Relaxed crystal structures

Ta3Al (Cmcm), relaxed in r2SCAN:
{"group": "Cmcm", "cell": {"a": 6.216, "b": 9.56, "c": 4.668}, "sites": [["Ta", "4c", 0, 0.1337, 0.25], ["Ta", "8g", 0.2387, 0.3926, 0.25], ["Al", "4c", 0, 0.6579, 0.25]]}

Ta12Al (R-3m), relaxed in r2SCAN:
{"group": "R-3m", "cell": {"a": 5.304, "c": 29.148}, "sites": [["Ta", "6c", 0, 0, 0.1659], ["Ta", "6c", 0, 0, 0.3502], ["Ta", "6c", 0, 0, 0.4562], ["Al", "3a", 0, 0, 0], ["Ta", "18h", 0.1652, 0.8348, 0.7431]]}
